Relaxed point defects in InAl3P4 (P-43m)

Each is one defect in a periodic cell, named by the atoms that it adds and removes. Nearby atoms may have rearranged, and its site needn't be the most stable one. Unless it was free, the lattice is the bulk crystal's, which may come from another functional.

Hg in place of one Al atom (Al17HgIn6P24, charge +1, atomic moments summing to 1.1 μB), relaxed in r2SCAN:
48
Lattice="-5.5803 -5.5803 5.5803 -5.5803 5.5803 5.5803 -5.5803 0 -11.1606" pbc="T T T"
P -7.051 -1.444 -9.685
P -7.198 1.388 -6.954
Al -8.305 -2.776 -5.619
In -11.157 -0.017 -5.568
In -5.537 0.018 -5.604
Al -8.437 2.805 -5.541
P -9.548 -4.193 -4.204
P -7.012 -1.44 -4.143
P -9.735 1.443 -4.104
Hg -11.161 -2.836 -2.798
Al -8.31 0.043 -2.82
Al -2.791 -0.012 -2.789
Al -11.162 2.802 -2.79
P -7.002 -4.13 -1.458
P -4.123 -1.462 -1.46
P -12.591 1.446 -1.478
P -7.014 1.477 -1.458
P -9.69 4.134 -1.477
P -9.546 -1.386 -1.39
Al -8.302 -2.818 0.028
In -11.165 -0.015 -0.018
In -5.589 -0.011 -0.01
In -0.043 0.018 0.018
Al -8.364 2.8 -0.012
P -9.684 -4.122 1.449
P -12.595 -1.48 1.434
P -9.689 1.452 1.441
P -7.026 -1.445 1.474
P -4.163 1.452 1.46
P -7.037 4.123 1.46
Al -11.144 -2.798 2.773
Al -5.604 -2.795 2.807
Al -13.879 -0.029 2.8
Al -8.373 -0.003 2.792
Al -2.862 -0.027 2.779
Al -11.147 2.789 2.777
Al -5.603 2.789 2.805
P -7.06 -4.12 4.134
P -9.719 -1.451 4.105
P -4.145 -1.482 4.145
P -7.057 1.45 4.146
P -4.152 4.136 4.141
Al -8.441 -2.816 5.556
In -11.151 -0.01 5.588
Al -8.381 2.8 5.596
P -7.196 -1.384 6.975
P -9.733 1.48 7.043
Al -8.434 0.044 8.398

Hg in place of one Al atom (Al17HgIn6P24, charge +3, atomic moments summing to 1.1 μB), relaxed in r2SCAN:
48
Lattice="-5.5803 -5.5803 5.5803 -5.5803 5.5803 5.5803 -5.5803 0 -11.1606" pbc="T T T"
P -7.045 -1.442 -9.689
P -9.715 -1.474 -7.016
P -7.206 1.412 -6.955
Al -8.285 -2.756 -5.628
In -11.152 -0.043 -5.559
In -5.522 0.037 -5.615
Al -8.454 2.825 -5.532
P -9.546 -4.162 -4.202
P -7 -1.429 -4.147
P -9.744 1.438 -4.099
Hg -11.162 -2.775 -2.792
Al -8.298 0.041 -2.826
Al -2.788 -0.018 -2.793
Al -11.163 2.808 -2.789
P -6.995 -4.115 -1.456
P -4.109 -1.462 -1.459
P -12.586 1.437 -1.481
P -7.018 1.487 -1.461
P -9.694 4.136 -1.474
P -9.521 -1.409 -1.384
In -11.17 -0.035 -0.022
In -5.599 -0.032 -0.034
In -0.054 0.036 0.026
Al -8.364 2.799 -0.013
Al -8.282 -2.833 0.055
P -12.606 -1.47 1.439
P -9.672 1.441 1.444
P -9.684 -4.121 1.458
P -7.009 -1.443 1.482
P -4.167 1.464 1.461
P -7.045 4.12 1.46
Al -11.147 -2.801 2.771
Al -5.596 -2.799 2.809
Al -13.879 -0.028 2.825
Al -8.373 -0.036 2.792
Al -2.861 -0.032 2.753
Al -11.138 2.787 2.771
Al -5.62 2.785 2.81
P -7.06 -4.12 4.122
P -9.735 -1.448 4.099
P -7.074 1.435 4.146
P -4.166 4.139 4.144
Al -8.461 -2.834 5.521
In -11.145 -0.025 5.605
Al -8.379 2.792 5.6
P -7.227 -1.413 6.967
P -9.727 1.485 7.047
Al -8.448 0.037 8.404

Hg in place of one Al atom (Al17HgIn6P24, atomic moments summing to 0.5 μB), relaxed in r2SCAN:
48
Lattice="-5.5803 -5.5803 5.5803 -5.5803 5.5803 5.5803 -5.5803 0 -11.1606" pbc="T T T"
P -7.159 1.349 -6.979
Al -8.343 -2.797 -5.575
In -11.161 0.002 -5.572
In -5.578 -0.01 -5.592
Al -8.399 2.778 -5.583
In -11.167 5.571 -5.572
P -9.584 -4.23 -4.179
P -7.025 -1.455 -4.112
P -9.72 1.457 -4.114
Hg -11.166 -2.803 -2.793
Al -2.791 -0.001 -2.789
Al -8.312 0.057 -2.796
Al -11.163 2.793 -2.791
P -7.023 -4.139 -1.455
P -4.125 -1.456 -1.461
P -12.608 1.46 -1.466
P -7 1.493 -1.451
P -9.698 4.121 -1.462
P -9.567 -1.353 -1.407
Al -8.338 -2.795 0.003
In -11.163 -0.001 -0.017
In -5.585 -0.007 -0.004
Al -8.366 2.799 -0.002
P -9.691 -4.131 1.439
P -12.59 -1.489 1.427
P -1.466 -1.456 1.462
P -7.037 -1.444 1.471
P -4.141 1.443 1.458
P -9.702 1.463 1.454
P -7.036 4.129 1.459
Al -11.131 -2.793 2.772
Al -5.616 -2.792 2.809
Al -13.896 -0.05 2.788
Al -8.373 0.008 2.791
Al -2.847 -0.047 2.794
Al -11.163 2.786 2.795
Al -5.585 2.788 2.786
P -7.056 -4.129 4.145
P -9.706 -1.45 4.109
P -7.044 1.465 4.125
P -4.135 4.122 4.113
P -4.154 -1.491 4.151
Al -8.404 -2.79 5.583
In -11.155 -0.008 5.581
Al -8.378 2.797 5.585
P -7.167 -1.347 6.986
P -9.746 1.493 7.034
Al -8.429 0.056 8.374

Hg in place of one Al atom (Al17HgIn6P24, charge +2, atomic moments summing to 0.5 μB), relaxed in r2SCAN:
48
Lattice="-5.5803 -5.5803 5.5803 -5.5803 5.5803 5.5803 -5.5803 0 -11.1606" pbc="T T T"
P -7.052 -1.414 -9.673
P -9.718 -1.456 -7.019
P -7.219 1.449 -6.924
Al -8.281 -2.747 -5.642
In -11.163 -0.03 -5.558
In -5.544 0.052 -5.598
Al -8.471 2.837 -5.5
P -9.538 -4.133 -4.215
P -7.01 -1.429 -4.14
P -9.76 1.44 -4.085
Hg -11.169 -2.824 -2.789
Al -5.569 -2.78 -2.789
Al -8.322 0.035 -2.819
Al -2.798 -0.011 -2.781
Al -11.17 2.827 -2.782
Al -5.587 2.786 -2.793
P -12.58 1.443 -1.479
P -7.04 1.475 -1.453
P -9.706 4.161 -1.468
P -7 -4.112 -1.438
P -4.123 -1.456 -1.447
P -9.544 -1.407 -1.361
In -11.175 -0.029 -0.009
In -5.599 -0.006 -0.008
Al -8.376 2.812 -0.012
Al -8.293 -2.829 0.063
P -9.697 -4.111 1.472
P -12.62 -1.45 1.461
P -7.023 -1.44 1.486
P -9.688 1.457 1.454
P -4.18 1.466 1.46
P -7.051 4.125 1.468
Al -5.598 -2.791 2.812
Al -13.892 0.011 2.832
Al -8.383 -0.02 2.801
Al -2.864 0.012 2.772
Al -5.616 2.797 2.813
P -7.066 -4.108 4.131
P -9.741 -1.445 4.112
P -7.076 1.453 4.153
P -4.166 4.148 4.156
Al -8.469 -2.826 5.539
In -5.633 -5.527 5.611
In -11.158 -0.004 5.606
Al -8.383 2.812 5.616
P -7.218 -1.407 6.963
P -9.723 1.48 7.057
Al -8.438 0.038 8.413

Cr in place of one Al atom (Al17CrIn6P24, charge +3, atomic moments summing to 1.8 μB), loosely relaxed in r2SCAN:
48
Lattice="-5.5803 -5.5803 5.5803 -5.5803 5.5803 5.5803 -5.5803 0 -11.1606" pbc="T T T"
P -7.03 1.536 -7.108
Al -8.357 -2.756 -5.603
In -11.138 -0.022 -5.578
In -5.525 0.007 -5.59
Al -8.387 2.824 -5.559
P -7.026 -1.43 -4.144
P -9.708 1.462 -4.127
P -12.615 4.121 -4.119
P -9.718 -4.039 -4.044
P -12.602 -1.519 -4.044
Cr -11.164 -2.785 -2.786
Al -13.968 0.009 -2.757
Al -8.357 0.01 -2.823
Al -2.788 -0.009 -2.79
Al -11.163 2.797 -2.79
Al -5.58 2.789 -2.769
P -7.027 -4.112 -1.463
P -9.725 -1.516 -1.532
P -4.105 -1.464 -1.458
P -12.622 1.467 -1.454
P -7.049 1.452 -1.458
P -9.706 4.117 -1.461
P -15.301 -1.433 -1.436
Al -8.358 -2.811 0.001
In -11.187 -0.019 -0.009
In -5.58 -0.021 -0.02
In -0.051 0.004 0.002
Al -8.376 2.782 -0.002
P -7.043 -1.454 1.439
P -9.689 1.429 1.44
P -9.706 -4.103 1.463
P -12.62 -1.445 1.465
P -4.135 1.466 1.467
P -7.053 4.119 1.458
Al -5.586 -2.79 2.766
Al -13.942 -0.019 2.831
Al -8.375 -0.035 2.79
Al -2.799 -0.021 2.751
Al -11.134 2.783 2.775
Al -5.608 2.782 2.806
P -7.036 -4.102 4.119
P -9.701 -1.461 4.141
P -4.125 -1.448 4.116
P -7.058 1.427 4.143
Al -8.384 -2.814 5.575
In -11.158 -0.022 5.593
Al -8.367 2.782 5.587
P -9.697 1.453 7.039

Cr in place of one Al atom (Al17CrIn6P24, charge +1, atomic moments summing to 1.9 μB), relaxed in r2SCAN:
48
Lattice="-5.5803 -5.5803 5.5803 -5.5803 5.5803 5.5803 -5.5803 0 -11.1606" pbc="T T T"
P -7.027 1.498 -7.07
P -9.722 4.144 -7.016
Al -8.36 -2.755 -5.589
In -11.152 -0.009 -5.578
In -5.542 0.012 -5.599
Al -8.386 2.823 -5.569
P -9.725 -4.079 -4.083
P -12.607 -1.493 -4.078
P -7.019 -1.435 -4.146
P -9.709 1.457 -4.132
Cr -11.165 -2.786 -2.785
Al -13.967 0.013 -2.756
Al -8.355 0.015 -2.826
Al -2.791 -0.004 -2.791
Al -11.165 2.794 -2.79
Al -5.583 2.788 -2.78
P -7.012 -4.126 -1.457
P -9.714 -1.496 -1.503
P -4.119 -1.463 -1.463
P -7.043 1.446 -1.458
P -9.697 4.117 -1.464
P -12.62 1.46 -1.445
Al -8.352 -2.822 0.003
In -11.172 -0.009 -0.008
In -5.584 -0.015 -0.013
In -0.038 0.013 0.014
Al -8.364 2.785 0.001
P -7.043 -1.458 1.445
P -9.695 1.435 1.44
P -9.705 -4.117 1.459
P -1.467 -1.459 1.462
P -12.62 -1.447 1.46
P -4.152 1.453 1.458
P -7.039 4.12 1.462
Al -5.582 -2.793 2.779
Al -13.94 0.004 2.82
Al -8.372 -0.015 2.79
Al -2.806 0.002 2.762
Al -11.146 2.787 2.772
Al -5.597 2.787 2.809
P -7.039 -4.117 4.122
P -9.698 -1.463 4.133
P -4.126 -1.452 4.121
P -7.049 1.435 4.14
Al -8.389 -2.823 5.58
In -11.155 -0.015 5.588
Al -8.379 2.782 5.581
P -9.702 1.444 7.04

Cr in place of one Al atom (Al17CrIn6P24, charge -1, atomic moments summing to 3.2 μB), relaxed in r2SCAN:
48
Lattice="-5.5803 -5.5803 5.5803 -5.5803 5.5803 5.5803 -5.5803 0 -11.1606" pbc="T T T"
P -7.034 -1.422 -9.689
Al -8.38 0.041 -8.347
P -9.682 -1.458 -7.026
P -7.103 1.506 -6.999
In -11.139 -5.532 -5.554
Al -8.316 -2.814 -5.61
In -5.603 0.049 -5.614
Al -8.427 2.766 -5.547
P -9.644 -4.075 -4.162
P -7.008 -1.453 -4.142
P -9.737 1.416 -4.095
Cr -11.165 -2.787 -2.791
Al -8.37 -0.041 -2.776
Al -2.792 -0.003 -2.789
Al -11.163 2.789 -2.79
Al -5.603 2.79 -2.817
P -12.587 1.418 -1.483
P -7.043 1.454 -1.464
P -9.706 4.155 -1.473
P -7.016 -4.12 -1.441
P -9.634 -1.509 -1.416
P -4.121 -1.459 -1.449
Al -8.331 -2.783 0.039
In -11.131 -0.058 -0.029
In -5.594 -0.004 -0.002
Al -8.382 2.803 -0.019
P -12.639 -1.456 1.445
P -9.705 1.455 1.439
P -4.149 1.461 1.444
P -9.7 -4.127 1.46
P -7.011 -1.451 1.495
P -7.041 4.125 1.45
Al -5.562 -2.789 2.818
Al -13.943 0.042 2.766
Al -8.371 0.015 2.79
Al -11.153 2.789 2.783
Al -5.594 2.788 2.799
P -7.046 -4.125 4.122
P -9.731 -1.453 4.084
P -7.041 1.454 4.145
P -4.154 4.123 4.14
Al -8.414 -2.783 5.542
In -5.609 -0.059 5.606
In -11.148 -0.005 5.579
Al -8.362 2.803 5.604
P -7.111 -1.505 6.995
P -9.703 1.453 7.047
Al -8.373 -0.04 8.358

Cr in place of one Al atom (Al17CrIn6P24, charge -3, atomic moments summing to 3.4 μB), relaxed in r2SCAN:
48
Lattice="-5.5803 -5.5803 5.5803 -5.5803 5.5803 5.5803 -5.5803 0 -11.1606" pbc="T T T"
P -7.043 -1.438 -9.692
Al -8.397 0 -8.325
P -9.719 -1.487 -7.005
P -7.097 1.432 -7.028
Al -8.36 -2.847 -5.56
In -5.614 0.026 -5.619
Al -8.384 2.733 -5.599
In -11.122 -5.55 -5.546
P -9.651 -4.143 -4.126
P -7.024 -1.458 -4.123
P -9.721 1.445 -4.109
Cr -11.168 -2.792 -2.785
Al -5.587 -2.786 -2.794
Al -8.357 0.002 -2.764
Al -2.793 -0.005 -2.789
Al -11.166 2.773 -2.791
P -7.024 -4.132 -1.451
P -4.126 -1.456 -1.455
P -9.631 -1.442 -1.451
P -12.606 1.444 -1.467
P -7.012 1.483 -1.458
P -9.699 4.139 -1.475
Al -8.364 -2.752 -0.01
In -11.118 -0.038 -0.045
In -5.592 -0.014 0.003
Al -8.379 2.814 -0.016
P -9.692 -4.133 1.438
P -12.604 -1.481 1.42
P -7.029 -1.45 1.487
P -4.139 1.449 1.454
P -9.704 1.468 1.451
P -7.041 4.128 1.457
Al -13.925 0 2.743
Al -11.153 -2.78 2.754
Al -5.593 -2.785 2.827
Al -8.373 0.011 2.79
Al -5.58 2.792 2.797
P -7.054 -4.133 4.144
P -9.717 -1.452 4.095
P -7.041 1.468 4.13
P -4.136 4.119 4.12
Al -8.379 -2.755 5.593
In -11.152 -0.015 5.577
In -5.619 -0.033 5.619
Al -8.364 2.809 5.598
P -7.107 -1.438 7.025
P -9.732 1.482 7.039
Al -8.382 0.005 8.343

Cr in place of one Al atom (Al17CrIn6P24, charge -2, atomic moments summing to 3.6 μB), relaxed in r2SCAN:
48
Lattice="-5.5803 -5.5803 5.5803 -5.5803 5.5803 5.5803 -5.5803 0 -11.1606" pbc="T T T"
Al -8.386 -0.005 -8.321
P -9.719 -1.485 -7.009
P -7.092 1.432 -7.024
Al -8.364 -2.837 -5.561
In -5.625 0.015 -5.615
Al -8.38 2.743 -5.599
In -11.193 -0.035 -5.543
P -9.654 -4.146 -4.134
P -7.03 -1.463 -4.115
P -9.719 1.448 -4.111
Cr -11.163 -2.796 -2.786
Al -5.59 -2.791 -2.786
Al -8.371 -0.005 -2.764
Al -2.792 0.009 -2.789
Al -11.165 2.783 -2.792
P -7.036 -4.132 -1.451
P -4.127 -1.451 -1.452
P -12.604 1.447 -1.467
P -7.018 1.481 -1.461
P -9.701 4.134 -1.467
P -9.643 -1.44 -1.443
Al -8.371 -2.757 -0.008
In -16.696 0.016 0.03
In -11.127 -0.036 -0.041
In -5.591 0.006 0.004
Al -8.377 2.804 -0.01
P -9.699 -4.136 1.437
P -12.606 -1.482 1.428
P -7.031 -1.448 1.482
P -1.463 -1.441 1.463
P -4.129 1.448 1.453
P -9.712 1.472 1.454
P -7.034 4.133 1.453
Al -13.94 -0.004 2.74
Al -11.15 -2.787 2.759
Al -5.595 -2.788 2.822
Al -8.373 0.027 2.79
Al -5.575 2.789 2.788
P -7.047 -4.135 4.145
P -9.711 -1.45 4.098
P -7.033 1.471 4.127
P -4.131 4.116 4.113
Al -8.373 -2.756 5.591
In -11.152 0.005 5.571
Al -8.367 2.801 5.593
P -7.095 -1.44 7.022
P -9.727 1.477 7.043
Al -8.369 -0.006 8.344

Cr in place of one Al atom (Al17CrIn6P24, atomic moments summing to 2.6 μB), relaxed in r2SCAN:
48
Lattice="-5.5803 -5.5803 5.5803 -5.5803 5.5803 5.5803 -5.5803 0 -11.1606" pbc="T T T"
P -7.054 -1.439 -9.683
P -7.116 1.498 -7.061
P -9.716 -1.47 -7.009
Al -8.32 -2.782 -5.589
In -5.568 0.054 -5.647
Al -8.423 2.797 -5.569
In -11.174 -5.524 -5.516
In -11.187 -0.054 -5.526
P -6.989 -1.425 -4.162
P -9.629 -4.082 -4.094
P -9.723 1.441 -4.114
Cr -11.165 -2.815 -2.79
Al -8.332 0.007 -2.818
Al -2.791 0.003 -2.789
Al -11.164 2.796 -2.79
P -6.993 -4.128 -1.463
P -9.639 -1.501 -1.519
P -4.118 -1.461 -1.461
P -12.603 1.442 -1.465
P -7.027 1.464 -1.467
P -9.688 4.138 -1.48
In -11.133 -0.053 -0.06
Al -8.33 -2.801 -0.012
In -5.593 -0.011 -0.013
Al -8.37 2.795 -0.012
P -9.688 -4.118 1.436
P -12.604 -1.467 1.426
P -9.697 1.431 1.423
P -7.035 -1.456 1.461
P -4.173 1.451 1.465
P -7.042 4.122 1.461
Al -11.152 -2.793 2.771
Al -5.595 -2.792 2.81
Al -13.898 -0.001 2.782
Al -8.372 -0.002 2.791
Al -2.843 -0.001 2.799
Al -11.137 2.789 2.76
Al -5.608 2.79 2.822
P -7.057 -4.116 4.147
P -9.709 -1.46 4.117
P -7.047 1.43 4.16
P -4.175 4.154 4.163
Al -8.416 -2.801 5.595
In -11.148 -0.011 5.588
Al -8.374 2.794 5.595
P -7.105 -1.494 7.095
P -9.719 1.464 7.05
Al -8.413 0.007 8.397

Cr in place of one Al atom (Al17CrIn6P24, charge +2, atomic moments summing to 1.3 μB), loosely relaxed in r2SCAN:
48
Lattice="-5.5803 -5.5803 5.5803 -5.5803 5.5803 5.5803 -5.5803 0 -11.1606" pbc="T T T"
P -7.024 1.53 -7.105
Al -8.352 -2.749 -5.609
In -11.138 -0.02 -5.572
In -5.521 0.001 -5.594
Al -8.385 2.829 -5.558
P -7.021 -1.433 -4.152
P -9.72 -4.042 -4.055
P -12.608 -1.518 -4.053
P -9.705 1.454 -4.134
P -12.618 4.11 -4.12
Cr -11.163 -2.788 -2.789
Al -13.974 0.017 -2.758
Al -8.346 0.019 -2.828
Al -2.785 -0.016 -2.794
Al -11.16 2.785 -2.791
Al -5.579 2.786 -2.78
P -7.021 -4.121 -1.469
P -9.712 -1.518 -1.531
P -4.106 -1.472 -1.466
P -7.031 1.441 -1.459
P -12.619 1.455 -1.45
P -9.696 4.109 -1.468
P -15.299 -1.438 -1.435
Al -8.343 -2.82 0.003
In -11.178 -0.018 -0.019
In -5.576 -0.026 -0.019
In -0.051 -0.003 0.002
Al -8.36 2.773 -0.005
P -7.033 -1.462 1.441
P -9.682 1.42 1.435
P -9.7 -4.112 1.455
P -12.612 -1.448 1.459
P -4.132 1.456 1.469
P -7.044 4.11 1.458
Al -5.578 -2.794 2.772
Al -13.935 -0.015 2.822
Al -8.37 -0.039 2.788
Al -2.799 -0.021 2.756
Al -11.138 2.779 2.763
Al -5.602 2.777 2.812
P -7.036 -4.111 4.119
P -9.702 -1.467 4.132
P -4.126 -1.454 4.116
P -7.057 1.418 4.142
Al -8.393 -2.822 5.571
In -11.158 -0.023 5.585
Al -8.377 2.77 5.583
P -9.708 1.44 7.035

Ca in place of one In atom (Al18CaIn5P24, charge -1), loosely relaxed in r2SCAN:
48
Lattice="-5.5803 -5.5803 5.5803 -5.5803 5.5803 5.5803 -5.5803 0 -11.1606" pbc="T T T"
P -7.018 1.434 -7.055
Ca -11.16 -5.558 -5.578
Al -8.352 -2.769 -5.557
In -5.561 0.002 -5.611
Al -8.358 2.767 -5.61
P -7.003 -1.423 -4.126
P -9.706 1.454 -4.128
P -9.598 -4.018 -4.018
P -12.701 4.016 -4.038
Al -11.139 -2.768 -2.779
Al -5.576 -2.781 -2.786
Al -13.939 -0.03 -2.793
Al -8.369 0.009 -2.797
Al -2.803 0.025 -2.815
Al -11.183 2.764 -2.773
P -4.106 -1.462 -1.467
P -7.032 1.462 -1.463
P -9.692 4.113 -1.466
P -7.017 -4.113 -1.43
P -9.704 -1.42 -1.436
P -12.622 1.433 -1.426
Al -8.368 -2.77 -0.002
In -11.169 0 0.026
In -5.565 0 -0.036
Al -8.369 2.79 -0.002
P -9.721 -4.111 1.426
P -7.032 -1.416 1.428
P -4.116 1.434 1.423
P -12.63 -1.459 1.457
P -9.707 1.462 1.459
P -7.043 4.115 1.457
Al -11.166 -2.781 2.779
Al -5.6 -2.77 2.771
Al -13.934 0.026 2.808
Al -8.369 0.009 2.79
Al -2.799 -0.031 2.789
Al -5.558 2.765 2.768
P -7.137 -4.022 4.013
P -4.042 4.02 4.034
P -4.134 -1.46 4.135
P -9.731 -1.429 4.117
P -7.034 1.454 4.123
Al -8.384 -2.772 5.55
In -11.172 -0.001 5.6
In -5.578 -0.003 5.575
Al -8.382 2.765 5.604
P -7.023 -1.456 7.017
P -9.721 1.431 7.049

Ca in place of one In atom (Al18CaIn5P24, charge +1, atomic moments summing to 1 μB), relaxed in r2SCAN:
48
Lattice="-5.5803 -5.5803 5.5803 -5.5803 5.5803 5.5803 -5.5803 0 -11.1606" pbc="T T T"
P -9.712 -1.468 -7.023
P -7.043 1.424 -7.032
Al -8.3 -2.749 -5.609
In -5.565 -0.016 -5.605
Al -8.379 2.768 -5.584
P -7.01 -1.439 -4.108
P -9.71 1.444 -4.126
P -9.494 -3.934 -3.904
Al -2.84 -0.067 -2.847
Al -13.935 -0.027 -2.801
Al -8.374 0.006 -2.796
Al -11.177 2.782 -2.807
Al -5.596 2.776 -2.791
Al -11.204 -2.754 -2.725
P -4.121 -1.485 -1.452
P -12.613 1.431 -1.461
P -7.038 1.441 -1.453
P -9.708 4.091 -1.452
P -7.021 -4.124 -1.438
P -9.694 -1.439 -1.437
Al -8.371 -2.797 0
In -11.173 -0.001 0.017
In -5.567 -0.009 -0.029
Al -8.372 2.766 -0.001
P -9.723 -4.123 1.439
P -12.619 -1.477 1.447
P -7.051 -1.437 1.44
P -7.032 4.097 1.446
P -9.707 1.443 1.454
P -4.132 1.42 1.455
Al -5.538 -2.75 2.726
Al -13.903 -0.066 2.846
Al -8.375 0.006 2.799
Al -2.788 -0.038 2.782
Al -11.151 2.775 2.79
Al -5.58 2.767 2.79
P -7.253 -3.933 3.906
P -9.735 -1.444 4.108
P -7.038 1.445 4.126
P -4.063 4.054 4.058
Ca -5.54 -5.364 5.54
Al -8.444 -2.752 5.611
In -11.167 -0.012 5.601
In -5.576 0.007 5.571
Al -8.35 2.784 5.597
P -7.018 -1.468 7.01
P -9.696 1.432 7.033
P -7.053 4.1 7.053

Ca in place of one In atom (Al18CaIn5P24, charge +3), loosely relaxed in r2SCAN:
48
Lattice="-5.5803 -5.5803 5.5803 -5.5803 5.5803 5.5803 -5.5803 0 -11.1606" pbc="T T T"
P -6.371 -0.837 -9.492
Al -8.235 0.114 -8.333
P -7.066 1.475 -6.85
Al -8.251 -2.695 -5.787
In -5.629 -0.086 -5.52
In -11.079 0.009 -5.546
Al -8.328 2.795 -5.393
P -12.54 -1.51 -4.178
P -7.151 -1.532 -4.083
P -9.71 1.466 -4.051
P -10.302 -4.739 -3.922
Al -13.812 -0.002 -2.878
Al -2.882 0.013 -2.885
Al -11.253 -2.9 -2.716
Al -8.424 -0.017 -2.735
Al -5.631 2.803 -2.731
Al -11.008 2.897 -2.692
P -14.935 -1.716 -1.647
P -9.771 -1.501 -1.478
P -4.162 -1.44 -1.508
P -12.553 1.466 -1.514
P -7.123 -4.106 -1.449
P -7.063 1.429 -1.413
P -9.616 4.071 -1.228
Al -8.45 -2.794 -0.01
In -11.158 -0.023 0.02
In -5.589 -0.017 -0.019
Al -8.298 2.734 0.147
P -7.102 -1.446 1.432
P -4.075 1.395 1.412
P -9.807 -4.091 1.453
P -12.629 -1.393 1.547
P -9.714 1.423 1.503
P -6.959 4.153 1.558
Al -5.518 -2.664 2.683
Al -8.401 -0.017 2.822
Al -11.217 2.729 2.778
Al -5.494 2.714 2.753
Al -14.045 -0.073 2.91
P -7.335 -3.752 3.797
P -4.083 -1.398 4.053
P -6.957 1.412 4.111
P -9.773 -1.405 4.151
Al -8.51 2.624 5.326
Al -8.451 -2.699 5.605
In -11.229 0.049 5.57
P -9.656 1.476 7.032
Ca -11.219 -0.005 10.257

Ca in place of one In atom (Al18CaIn5P24, atomic moments summing to 0.5 μB), loosely relaxed in r2SCAN:
48
Lattice="-5.5803 -5.5803 5.5803 -5.5803 5.5803 5.5803 -5.5803 0 -11.1606" pbc="T T T"
P -7.011 1.424 -7.065
Al -8.351 -2.756 -5.564
In -5.553 -0.003 -5.593
Al -8.312 2.724 -5.556
P -7.012 -1.422 -4.125
P -9.717 1.452 -4.122
P -9.607 -4.025 -4.031
Al -11.144 -2.77 -2.781
Al -5.582 -2.78 -2.789
Al -8.367 0.009 -2.791
Al -2.803 0.032 -2.804
Al -11.189 2.791 -2.786
P -4.11 -1.456 -1.471
P -7.036 1.469 -1.464
P -9.698 4.119 -1.471
P -7.022 -4.113 -1.438
P -9.703 -1.427 -1.443
P -12.616 1.452 -1.429
Ca -16.575 -0.064 -0.106
Al -8.369 -2.775 -0.003
In -11.156 0.004 0.013
In -5.584 -0.011 -0.042
Al -8.377 2.791 -0.007
P -9.715 -4.108 1.433
P -7.042 -1.421 1.433
P -4.11 1.429 1.413
P -7.053 4.134 1.444
P -12.619 -1.447 1.455
P -9.71 1.468 1.457
Al -5.628 2.724 2.714
Al -11.162 -2.785 2.782
Al -5.615 -2.768 2.776
Al -13.934 0.018 2.81
Al -8.381 0.007 2.782
Al -2.786 -0.033 2.769
P -3.897 3.881 3.876
P -7.09 -4.067 4.055
P -4.127 -1.463 4.119
P -9.721 -1.438 4.114
P -7.05 1.453 4.129
Al -8.374 -2.786 5.54
In -11.165 -0.003 5.581
In -5.564 0.005 5.554
Al -8.383 2.793 5.602
P -7.016 -1.464 7.003
P -9.732 1.453 7.038
P -7.071 4.071 7.065
Al -8.313 0.042 8.31

Ca in place of one In atom (Al18CaIn5P24, charge +2, atomic moments summing to 1.5 μB), relaxed in r2SCAN:
48
Lattice="-5.5803 -5.5803 5.5803 -5.5803 5.5803 5.5803 -5.5803 0 -11.1606" pbc="T T T"
Al -8.414 0.033 -8.321
P -9.716 -1.46 -7.014
P -7.006 1.444 -7.042
Al -8.33 -2.754 -5.586
In -5.556 -0.007 -5.573
Al -8.313 2.754 -5.542
P -7.021 -1.43 -4.117
P -9.695 1.452 -4.13
P -9.596 -4.022 -4.025
P -12.787 3.943 -3.944
Al -11.163 -2.755 -2.771
Al -5.583 -2.787 -2.8
Al -13.897 0.031 -2.84
Al -8.359 0.01 -2.79
Al -2.828 -0.015 -2.831
Al -11.095 2.755 -2.741
P -9.69 -1.433 -1.456
P -4.133 -1.447 -1.463
P -7.036 1.468 -1.455
P -7.027 -4.097 -1.448
P -12.611 1.451 -1.446
P -9.686 4.135 -1.446
Al -8.37 -2.777 -0.005
In -11.135 -0.002 0.016
In -5.595 0 -0.024
Al -8.367 2.786 0
P -9.716 -4.096 1.441
P -4.12 1.448 1.44
P -7.042 4.137 1.445
P -12.605 -1.442 1.456
P -7.05 -1.431 1.45
P -9.702 1.472 1.455
Al -5.631 2.756 2.741
Al -11.162 -2.786 2.795
Al -5.564 -2.744 2.759
Al -13.917 -0.01 2.816
Al -8.38 0.014 2.788
P -3.949 3.948 3.948
P -7.168 -3.992 3.995
P -9.72 -1.43 4.111
P -7.04 1.455 4.126
Al -8.424 2.752 5.537
Al -8.409 -2.74 5.587
In -11.182 -0.002 5.564
In -5.576 0.025 5.575
Ca -5.599 5.496 5.557
P -7.013 -1.456 7.011
P -9.729 1.442 7.041

Cu in place of one In atom (Al18CuIn5P24, charge -2), loosely relaxed in r2SCAN:
48
Lattice="-5.5803 -5.5803 5.5803 -5.5803 5.5803 5.5803 -5.5803 0 -11.1606" pbc="T T T"
P -6.909 -1.331 -9.827
Al -8.308 -0.042 -8.425
P -9.688 -1.458 -7.051
P -7.05 1.469 -7.04
Al -8.435 -2.852 -5.554
In -5.593 0.004 -5.591
Al -8.431 2.844 -5.634
P -9.831 -4.24 -4.249
P -7.055 -1.464 -4.132
P -9.709 1.465 -4.131
Al -11.138 -2.85 -2.858
Al -5.583 -2.777 -2.784
Al -8.379 0.007 -2.796
Al -11.209 2.843 -2.849
Al -2.724 0.046 -2.728
P -7.047 -4.131 -1.467
P -9.711 -1.471 -1.476
P -4.109 -1.453 -1.454
P -12.628 1.47 -1.477
P -9.706 4.132 -1.471
P -7.029 1.455 -1.449
Al -8.369 -2.783 -0.001
In -11.178 0.003 -0.032
In -5.556 0.002 0.021
Al -8.37 2.811 -0.002
P -12.626 -1.45 1.444
P -9.711 1.457 1.446
P -9.694 -4.131 1.464
P -7.024 -1.466 1.47
P -4.11 1.468 1.473
P -7.03 4.133 1.464
Al -14.013 0.045 2.72
Al -11.159 -2.777 2.78
Al -8.361 0.007 2.792
Al -5.53 2.842 2.843
Al -5.6 -2.851 2.85
P -9.683 -1.468 4.125
P -7.031 1.465 4.125
P -6.908 -4.239 4.243
Al -8.303 -2.852 5.55
In -11.144 0.004 5.581
In -5.578 -0.016 5.575
Al -8.307 2.844 5.628
P -7.049 -1.455 7.042
P -9.688 1.467 7.033
Al -8.428 -0.041 8.419
P -9.826 -1.334 9.819
Cu -11.158 -0.002 11.155
